Relaxed structures from a DFT study of Mg on Ru's site at the top of the slip by [001] on (110) in RuAl (Pm-3m)

They can include metastable forms and reference structures, such as a clean host or a free molecule. Learned potentials proposed many of the starting structures, and made any amorphous part.

A guest at one site (Al60MgRu59, net moment 2 μB), relaxed in r2SCAN with the slip held:
120
Lattice="0 8.4377 0 -8.9495 0 0 -1.4916 0 21.4073" pbc="T T T"
Al -4.475 0.001 1.012
Al -1.488 -0.001 1.018
Ru -8.949 2.109 1.043
Ru -5.971 2.109 1.036
Ru -2.978 2.109 1.036
Al -7.463 4.22 1.017
Al -4.475 4.217 1.012
Al -1.488 4.22 1.018
Ru -8.95 6.328 1.031
Ru -5.964 6.328 1.035
Ru -2.984 6.328 1.035
Al -7.463 8.437 1.017
Ru -2.983 0 3.113
Al -4.475 2.109 3.128
Ru -8.949 4.224 3.125
Ru -5.967 4.22 3.112
Ru -2.983 4.219 3.113
Al -7.461 6.328 3.149
Al -1.489 6.328 3.15
Ru -8.949 8.432 3.125
Ru -5.967 8.437 3.112
Al -7.467 2.109 3.154
Al -1.482 2.109 3.155
Al -4.474 6.328 3.153
Al -7.458 0.005 5.224
Al -1.49 0.005 5.222
Ru -5.948 2.109 5.23
Ru -3.002 2.109 5.231
Al -7.458 4.214 5.224
Al -4.476 4.232 5.213
Al -1.49 4.214 5.222
Al -4.476 8.425 5.213
Ru -8.949 2.109 5.277
Ru -8.95 6.328 5.259
Ru -5.978 6.328 5.252
Ru -2.971 6.328 5.253
Al -7.378 2.109 7.315
Al -1.571 2.109 7.312
Ru -5.966 4.223 7.322
Ru -2.983 4.223 7.319
Al -4.477 6.328 7.348
Ru -5.966 8.434 7.322
Ru -2.983 8.433 7.319
Ru -8.949 0.035 7.38
Al -4.475 2.109 7.361
Ru -8.949 4.184 7.38
Al -7.465 6.328 7.388
Al -1.484 6.328 7.388
Al -4.473 0.019 9.282
Al -4.473 4.2 9.282
Al -7.372 4.319 9.313
Al -1.579 4.32 9.312
Al -7.372 8.337 9.313
Al -1.579 8.337 9.312
Mg -8.948 2.109 9.632
Ru -5.969 2.109 9.613
Ru -2.979 2.109 9.608
Ru -8.951 6.328 9.615
Ru -5.895 6.328 9.623
Ru -3.057 6.328 9.617
Ru -4.476 0.004 11.721
Ru -4.476 4.215 11.721
Ru -7.426 0.012 11.772
Ru -1.52 0.013 11.768
Ru -7.426 4.207 11.772
Ru -1.52 4.206 11.768
Al -5.96 2.109 12.063
Al -2.992 2.109 12.06
Al -8.95 6.328 12.058
Al -5.965 6.328 12.069
Al -2.985 6.328 12.064
Al -8.952 2.109 12.195
Ru -4.475 2.109 14.04
Al -8.949 4.227 13.965
Al -5.957 4.224 13.976
Al -2.991 4.224 13.974
Ru -7.46 6.328 14.035
Ru -4.474 6.328 14.033
Ru -1.492 6.328 14.032
Al -8.949 8.429 13.965
Al -5.957 8.432 13.976
Al -2.991 8.432 13.974
Ru -7.437 2.109 14.07
Ru -1.515 2.109 14.069
Ru -7.46 0.001 16.097
Ru -1.489 0 16.095
Ru -7.46 4.218 16.097
Ru -4.476 4.22 16.099
Ru -1.489 4.219 16.095
Al -8.949 6.328 16.139
Al -5.967 6.328 16.138
Al -2.983 6.328 16.139
Ru -4.476 8.437 16.099
Al -8.95 2.109 16.154
Al -5.957 2.109 16.163
Al -2.992 2.109 16.162
Al -5.967 0.001 18.205
Al -2.981 -0.001 18.203
Ru -1.491 2.109 18.248
Al -8.95 4.22 18.205
Al -5.967 4.218 18.205
Al -2.981 4.22 18.203
Ru -7.457 6.328 18.241
Ru -4.475 6.328 18.241
Ru -1.492 6.328 18.238
Al -8.95 8.436 18.205
Ru -7.46 2.109 18.25
Ru -4.474 2.109 18.254
Ru -7.46 0 20.32
Ru -4.473 0 20.32
Al -8.953 2.109 20.348
Al -5.968 2.109 20.349
Al -2.978 2.109 20.348
Ru -7.46 4.219 20.32
Ru -4.473 4.219 20.32
Ru -1.492 4.221 20.32
Al -8.949 6.328 20.34
Al -5.965 6.328 20.341
Al -2.983 6.328 20.34
Ru -1.492 8.435 20.32

A guest at one site (Al60MgRu59, net moment 4.3 μB), relaxed in r2SCAN with the slip held:
120
Lattice="0 8.4377 0 -8.9495 0 0 -1.4916 0 21.4073" pbc="T T T"
Al -7.468 0 1
Al -4.477 0 0.957
Al -1.482 0 1
Ru -8.949 2.117 1.04
Ru -5.966 2.111 1.036
Ru -2.983 2.11 1.035
Al -7.464 4.219 1.022
Al -4.475 4.219 1.021
Al -1.486 4.219 1.023
Ru -8.949 6.321 1.04
Ru -5.966 6.327 1.036
Ru -2.983 6.327 1.035
Ru -8.949 0 3.105
Ru -5.929 0 3.06
Ru -3.022 0 3.059
Ru -8.95 4.219 3.135
Ru -5.978 4.219 3.118
Ru -2.971 4.219 3.12
Al -7.458 2.108 3.16
Al -4.475 2.132 3.16
Al -1.491 2.108 3.159
Al -7.458 6.33 3.16
Al -4.475 6.306 3.16
Al -1.491 6.33 3.159
Al -7.364 0 5.079
Al -1.584 0 5.074
Al -4.474 0 5.208
Al -7.463 4.219 5.241
Al -4.475 4.219 5.214
Al -1.487 4.219 5.242
Ru -8.95 2.055 5.319
Ru -5.966 2.109 5.268
Ru -2.984 2.109 5.268
Ru -5.966 6.328 5.268
Ru -2.984 6.329 5.268
Ru -8.95 6.382 5.319
Mg -8.949 0 7.257
Ru -6.038 0 7.331
Ru -2.905 0 7.329
Al -4.476 2.089 7.382
Al -7.388 2.203 7.408
Al -1.564 2.206 7.407
Ru -8.949 4.219 7.365
Ru -5.937 4.219 7.351
Ru -3.013 4.219 7.351
Al -7.388 6.234 7.408
Al -1.564 6.232 7.407
Al -4.476 6.348 7.382
Al -4.472 0 9.273
Al -7.459 4.219 9.339
Al -4.475 4.219 9.322
Al -1.489 4.219 9.339
Al -7.378 0 9.388
Al -1.569 0 9.392
Ru -8.953 2.058 9.594
Ru -5.954 2.114 9.619
Ru -2.996 2.114 9.616
Ru -5.954 6.324 9.619
Ru -2.996 6.323 9.616
Ru -8.953 6.38 9.594
Ru -4.474 0 11.729
Ru -4.476 4.219 11.749
Ru -7.475 0 11.793
Ru -1.477 0 11.797
Ru -7.44 4.219 11.784
Ru -1.504 4.219 11.784
Al -8.95 2.128 12.048
Al -8.95 6.31 12.048
Al -5.963 2.105 12.065
Al -2.988 2.108 12.063
Al -5.963 6.332 12.065
Al -2.988 6.33 12.063
Al -8.948 0 13.996
Al -5.963 0 13.979
Al -2.987 0 13.979
Ru -7.46 2.111 14.028
Ru -4.475 2.109 14.03
Ru -1.491 2.111 14.027
Al -8.949 4.219 13.985
Al -5.96 4.219 13.986
Al -2.987 4.219 13.986
Ru -7.46 6.326 14.028
Ru -4.475 6.329 14.03
Ru -1.491 6.327 14.027
Ru -7.457 0 16.096
Ru -4.476 0 16.093
Ru -1.494 0 16.095
Al -8.949 2.11 16.136
Al -5.967 2.109 16.138
Al -2.982 2.11 16.136
Ru -7.456 4.219 16.099
Ru -4.476 4.219 16.101
Ru -1.491 4.219 16.098
Al -8.949 6.328 16.136
Al -5.967 6.329 16.138
Al -2.982 6.328 16.136
Al -8.952 0 18.193
Al -5.966 0 18.197
Al -2.982 0 18.193
Ru -7.46 2.11 18.241
Ru -4.473 2.11 18.241
Ru -1.492 2.111 18.239
Al -8.949 4.219 18.202
Al -5.967 4.219 18.206
Al -2.983 4.219 18.203
Ru -7.46 6.327 18.241
Ru -4.473 6.327 18.241
Ru -1.492 6.327 18.239
Ru -7.466 0 20.303
Ru -4.468 0 20.304
Ru -1.492 0 20.31
Al -8.952 2.111 20.345
Al -5.966 2.11 20.34
Al -2.98 2.111 20.345
Ru -7.458 4.219 20.321
Ru -4.474 4.219 20.322
Ru -1.492 4.219 20.315
Al -8.952 6.327 20.345
Al -5.966 6.328 20.34
Al -2.98 6.327 20.345

A guest at one site (Al60MgRu59, net moment 5.4 μB), relaxed in r2SCAN with the slip held:
120
Lattice="0 8.4377 0 -8.9495 0 0 -1.4916 0 21.4073" pbc="T T T"
Al -7.463 0.003 1.025
Al -1.488 0.003 1.025
Ru -8.949 2.109 1.022
Ru -5.932 2.109 0.986
Ru -3.017 2.109 0.986
Al -7.463 4.216 1.025
Al -4.475 4.236 1.012
Al -1.488 4.216 1.025
Ru -8.948 6.328 1.044
Ru -5.977 6.328 1.022
Ru -2.973 6.328 1.022
Al -4.475 8.421 1.012
Al -7.369 2.109 3.024
Al -1.58 2.109 3.023
Ru -5.961 4.222 3.115
Ru -2.989 4.222 3.114
Al -4.474 6.328 3.113
Ru -5.961 8.435 3.115
Ru -2.989 8.435 3.114
Ru -8.95 0.047 3.173
Al -4.474 2.109 3.166
Ru -8.95 4.172 3.173
Al -7.456 6.328 3.157
Al -1.494 6.328 3.157
Al -4.475 0.059 5.228
Al -4.475 4.16 5.228
Al -7.371 4.341 5.226
Al -1.579 4.342 5.226
Al -7.371 8.316 5.226
Al -1.579 8.315 5.226
Mg -8.949 2.109 5.274
Ru -6.065 2.109 5.268
Ru -2.883 2.109 5.268
Ru -8.95 6.328 5.269
Ru -5.895 6.328 5.266
Ru -3.056 6.328 5.268
Ru -8.949 0.065 7.296
Ru -8.949 4.154 7.296
Al -4.474 2.109 7.365
Ru -5.964 4.222 7.352
Ru -2.985 4.223 7.352
Al -7.464 6.328 7.374
Al -4.477 6.328 7.427
Al -1.486 6.328 7.374
Ru -5.964 8.435 7.352
Ru -2.985 8.433 7.352
Al -7.369 2.109 7.53
Al -1.581 2.109 7.53
Al -7.464 0.001 9.308
Al -1.484 0.002 9.308
Al -7.464 4.218 9.308
Al -4.474 4.236 9.32
Al -1.484 4.217 9.308
Al -4.474 8.42 9.32
Ru -8.95 2.109 9.628
Ru -5.922 2.109 9.649
Ru -3.027 2.109 9.647
Ru -8.954 6.328 9.623
Ru -5.985 6.328 9.62
Ru -2.965 6.328 9.618
Ru -4.476 0.005 11.759
Ru -7.458 4.22 11.753
Ru -4.476 4.214 11.759
Ru -1.488 4.22 11.752
Ru -7.458 8.436 11.753
Ru -1.488 8.436 11.752
Al -8.949 2.109 12.064
Al -5.972 2.109 12.078
Al -2.981 2.109 12.076
Al -8.949 6.328 12.061
Al -5.963 6.328 12.061
Al -2.988 6.328 12.059
Al -5.966 0 13.981
Al -2.982 -0.001 13.979
Ru -7.461 2.109 14.032
Ru -4.475 2.109 14.034
Ru -1.49 2.109 14.029
Al -8.949 4.221 13.978
Al -5.966 4.219 13.981
Al -2.982 4.219 13.979
Ru -7.457 6.328 14.025
Ru -4.476 6.328 14.029
Ru -1.493 6.328 14.023
Al -8.949 8.436 13.978
Ru -4.474 0 16.096
Al -8.952 2.109 16.133
Al -5.967 2.109 16.136
Al -2.979 2.109 16.132
Ru -7.459 4.22 16.095
Ru -4.474 4.219 16.096
Ru -1.491 4.221 16.093
Al -8.949 6.328 16.131
Al -5.966 6.328 16.137
Al -2.983 6.328 16.133
Ru -7.459 8.436 16.095
Ru -1.491 8.435 16.093
Al -5.966 0.001 18.2
Al -2.979 -0.001 18.202
Ru -7.465 2.109 18.227
Ru -4.468 2.109 18.227
Ru -1.491 2.109 18.234
Al -8.953 4.22 18.202
Al -5.966 4.218 18.2
Al -2.979 4.219 18.202
Ru -7.459 6.328 18.238
Ru -4.473 6.328 18.239
Ru -1.492 6.328 18.232
Al -8.953 8.436 18.202
Al -8.956 2.109 20.331
Al -5.966 2.109 20.293
Al -2.976 2.109 20.33
Ru -7.46 4.221 20.314
Ru -4.473 4.221 20.314
Ru -1.492 4.225 20.321
Al -8.958 6.328 20.341
Al -5.966 6.328 20.337
Al -2.974 6.328 20.342
Ru -7.46 8.435 20.314
Ru -4.473 8.436 20.314
Ru -1.492 8.431 20.321

A guest at one site (Al60MgRu59, net moment 4.9 μB), relaxed in r2SCAN with the slip held:
120
Lattice="0 8.4377 0 -8.9495 0 0 -1.4916 0 21.4073" pbc="T T T"
Al -7.375 0 0.889
Al -1.575 0 0.89
Al -4.475 0 1.032
Ru -5.962 2.112 1.029
Ru -2.987 2.112 1.029
Al -7.46 4.219 1.025
Al -4.475 4.219 0.97
Al -1.491 4.219 1.025
Ru -5.962 6.326 1.029
Ru -2.987 6.326 1.029
Ru -8.949 2.06 1.082
Ru -8.949 6.378 1.082
Mg -8.949 0 3.122
Ru -6.066 0 3.124
Ru -2.881 0 3.127
Ru -8.95 4.219 3.128
Ru -5.89 4.219 3.12
Ru -3.062 4.219 3.12
Al -4.475 2.047 3.158
Al -7.373 2.23 3.158
Al -1.577 2.231 3.157
Al -7.373 6.208 3.158
Al -1.577 6.206 3.157
Al -4.475 6.391 3.158
Al -4.474 0 5.223
Ru -8.95 2.064 5.221
Al -7.451 4.219 5.223
Al -1.499 4.219 5.222
Ru -8.95 6.374 5.221
Ru -5.961 2.111 5.277
Ru -2.989 2.112 5.277
Al -4.475 4.219 5.269
Ru -5.961 6.326 5.277
Ru -2.989 6.326 5.277
Al -7.372 0 5.357
Al -1.577 0 5.36
Ru -8.949 4.219 7.329
Ru -8.948 0 7.358
Ru -5.942 0 7.388
Ru -3.006 0 7.389
Al -7.459 2.107 7.381
Al -4.476 2.118 7.399
Al -1.491 2.107 7.381
Ru -5.972 4.219 7.354
Ru -2.977 4.219 7.352
Al -7.459 6.33 7.381
Al -4.476 6.32 7.399
Al -1.491 6.331 7.381
Al -7.461 0 9.322
Al -1.486 0 9.321
Al -7.463 4.219 9.304
Al -4.474 4.219 9.314
Al -1.486 4.219 9.302
Al -4.474 0 9.357
Ru -8.952 2.118 9.609
Ru -5.971 2.113 9.625
Ru -2.979 2.114 9.624
Ru -8.952 6.32 9.609
Ru -5.971 6.324 9.625
Ru -2.979 6.324 9.624
Ru -7.455 4.219 11.745
Ru -1.491 4.219 11.742
Ru -7.452 0 11.755
Ru -4.477 0 11.78
Ru -1.49 0 11.753
Ru -4.478 4.219 11.754
Al -8.95 2.11 12.055
Al -5.967 2.111 12.064
Al -2.984 2.111 12.062
Al -8.95 6.328 12.055
Al -5.967 6.327 12.064
Al -2.984 6.327 12.062
Al -8.951 0 13.966
Al -5.969 0 13.978
Al -2.977 0 13.972
Ru -7.461 2.111 14.026
Ru -4.475 2.11 14.028
Ru -1.491 2.113 14.025
Al -8.947 4.219 13.966
Al -5.966 4.219 13.975
Al -2.984 4.219 13.969
Ru -7.461 6.326 14.026
Ru -4.475 6.327 14.028
Ru -1.491 6.325 14.025
Ru -7.466 0 16.081
Ru -4.469 0 16.082
Ru -1.49 0 16.086
Al -8.952 2.112 16.136
Al -5.966 2.109 16.133
Al -2.98 2.11 16.136
Ru -7.458 4.219 16.09
Ru -4.474 4.219 16.091
Ru -1.492 4.219 16.081
Al -8.952 6.326 16.136
Al -5.966 6.329 16.133
Al -2.98 6.328 16.136
Al -8.956 0 18.189
Al -5.966 0 18.153
Al -2.977 0 18.188
Ru -7.459 2.111 18.236
Ru -4.474 2.111 18.236
Ru -1.492 2.115 18.239
Al -8.96 4.219 18.196
Al -5.966 4.219 18.196
Al -2.973 4.219 18.198
Ru -7.459 6.326 18.236
Ru -4.474 6.326 18.236
Ru -1.492 6.323 18.239
Ru -7.424 0 20.269
Ru -4.509 0 20.27
Ru -1.492 0 20.303
Al -8.955 2.107 20.346
Al -5.966 2.127 20.337
Al -2.977 2.108 20.346
Ru -7.472 4.219 20.302
Ru -4.462 4.219 20.303
Ru -1.49 4.219 20.324
Al -8.955 6.331 20.346
Al -5.966 6.31 20.337
Al -2.977 6.33 20.346

A guest at one site (Al60MgRu59, net moment 4.6 μB), relaxed in r2SCAN with the slip held:
120
Lattice="0 8.4377 0 -8.9495 0 0 -1.4916 0 21.4073" pbc="T T T"
Al -4.475 0.056 1.02
Mg -8.951 2.109 1.045
Ru -6.06 2.109 1.038
Ru -2.888 2.109 1.039
Al -4.475 4.163 1.02
Al -7.378 4.337 1.019
Al -1.571 4.338 1.019
Ru -8.949 6.328 1.037
Ru -5.897 6.328 1.04
Ru -3.052 6.328 1.038
Al -7.378 8.319 1.019
Al -1.571 8.319 1.019
Ru -8.949 0.053 3.084
Al -4.475 2.109 3.148
Ru -8.949 4.166 3.084
Ru -5.962 4.221 3.132
Ru -2.987 4.221 3.133
Ru -5.962 8.435 3.132
Ru -2.987 8.435 3.133
Al -7.462 6.328 3.151
Al -4.474 6.328 3.199
Al -1.488 6.328 3.151
Al -7.374 2.109 3.288
Al -1.576 2.109 3.29
Al -7.462 0.003 5.228
Al -1.487 0.003 5.228
Al -7.462 4.216 5.228
Al -4.476 4.239 5.234
Al -1.487 4.216 5.228
Al -4.476 8.417 5.234
Ru -8.949 2.109 5.283
Ru -5.93 2.109 5.318
Ru -3.02 2.109 5.319
Ru -8.949 6.328 5.263
Ru -5.98 6.328 5.282
Ru -2.97 6.328 5.283
Ru -8.949 4.227 7.342
Ru -5.966 4.22 7.345
Ru -2.982 4.22 7.343
Ru -8.949 8.429 7.342
Ru -5.966 8.436 7.345
Ru -2.982 8.436 7.343
Al -7.466 2.109 7.397
Al -4.477 2.109 7.442
Al -1.484 2.109 7.396
Al -7.465 6.328 7.39
Al -4.476 6.328 7.394
Al -1.486 6.328 7.388
Al -1.489 -0.001 9.307
Al -7.46 4.22 9.309
Al -4.473 4.221 9.311
Al -1.489 4.219 9.307
Al -7.46 8.436 9.309
Al -4.473 8.436 9.311
Ru -8.952 2.109 9.61
Ru -5.974 2.109 9.622
Ru -2.975 2.109 9.62
Ru -8.954 6.328 9.617
Ru -5.969 6.328 9.619
Ru -2.98 6.328 9.616
Ru -7.456 -0.001 11.749
Ru -7.456 4.22 11.749
Ru -1.49 4.222 11.747
Ru -1.49 8.435 11.747
Ru -4.475 0 11.75
Ru -4.475 4.219 11.75
Al -8.955 2.109 12.049
Al -5.968 2.109 12.056
Al -2.98 2.109 12.053
Al -8.949 6.328 12.056
Al -5.967 6.328 12.058
Al -2.985 6.328 12.055
Al -8.952 -0.001 13.973
Al -5.965 0.001 13.971
Al -2.98 0 13.973
Ru -7.464 2.109 14.013
Ru -4.471 2.109 14.012
Ru -1.491 2.109 14.02
Al -8.952 4.219 13.973
Al -5.965 4.218 13.971
Al -2.98 4.219 13.973
Ru -7.458 6.328 14.023
Ru -4.475 6.328 14.022
Ru -1.492 6.328 14.018
Al -8.955 2.109 16.122
Al -5.966 2.109 16.087
Al -2.979 2.109 16.121
Ru -7.459 4.221 16.087
Ru -4.474 4.221 16.088
Ru -1.492 4.224 16.092
Al -8.958 6.328 16.132
Al -5.965 6.328 16.13
Al -2.974 6.328 16.132
Ru -7.459 8.436 16.087
Ru -4.474 8.435 16.088
Ru -1.492 8.433 16.092
Al -8.954 0.003 18.205
Al -2.979 0.002 18.206
Ru -7.423 2.109 18.189
Ru -4.51 2.109 18.19
Ru -1.492 2.109 18.221
Al -8.954 4.216 18.205
Al -5.966 4.236 18.197
Al -2.979 4.216 18.206
Ru -7.468 6.328 18.223
Ru -4.464 6.328 18.224
Ru -1.491 6.328 18.238
Al -5.966 8.42 18.197
Al -8.869 2.109 20.214
Al -3.064 2.109 20.214
Ru -7.454 4.221 20.312
Ru -4.479 4.221 20.313
Al -8.95 6.328 20.342
Al -5.967 6.328 20.302
Al -2.982 6.328 20.342
Ru -7.454 8.435 20.312
Ru -4.479 8.435 20.313
Ru -1.491 0.044 20.364
Al -5.966 2.109 20.352
Ru -1.491 4.175 20.364
